Relaxed point defects in Ru (Fm-3m)

Each is one defect in a periodic cell, named by the atoms that it adds and removes. Nearby atoms may have rearranged, and its site needn't be the most stable one. Unless it was free, the lattice is the bulk crystal's, which may come from another functional.

One Ru vacancy (Ru47), relaxed in r2SCAN:
47
Lattice="-3.7849 7.5698 3.7849 7.5698 -3.7849 3.7849 1.8925 7.5698 -5.6774" pbc="T T T"
Ru 1.889 5.682 -3.791
Ru 1.901 3.819 -1.928
Ru 5.702 3.784 -1.894
Ru -0.002 5.681 -1.891
Ru 3.782 5.676 -1.891
Ru 7.565 5.681 -1.889
Ru 1.894 7.57 -1.917
Ru -0.005 9.459 -1.888
Ru 1.882 1.885 -0.003
Ru 5.685 1.888 0.006
Ru -0.001 3.766 0.001
Ru 3.743 3.751 0.004
Ru 7.565 3.78 0.004
Ru 1.891 5.689 0.01
Ru 5.677 5.679 0.003
Ru -0.027 7.566 0.038
Ru 3.773 7.561 0.007
Ru -1.891 9.459 -0.001
Ru 1.889 9.457 0.004
Ru 0.002 11.357 0.001
Ru 3.785 -1.892 1.892
Ru 1.899 -0.001 1.899
Ru 5.676 -0.002 1.892
Ru 0.002 1.895 1.895
Ru 3.789 1.898 1.888
Ru -1.892 3.785 1.892
Ru 1.904 3.794 1.886
Ru 5.704 3.789 1.854
Ru 0 5.676 1.889
Ru 3.786 5.666 1.882
Ru -1.888 7.575 1.888
Ru 1.935 7.604 1.889
Ru 5.679 7.589 1.892
Ru -0.007 9.467 1.886
Ru 3.795 9.47 1.895
Ru 3.785 0 3.787
Ru 1.892 1.892 3.785
Ru 5.682 1.896 3.781
Ru -0.001 3.785 3.783
Ru 3.783 3.785 3.81
Ru -1.888 5.674 3.782
Ru 1.896 5.679 3.783
Ru 3.776 7.536 3.82
Ru -0.024 7.571 3.786
Ru 3.783 1.89 5.675
Ru 1.885 3.786 5.671
Ru 3.788 5.673 5.684
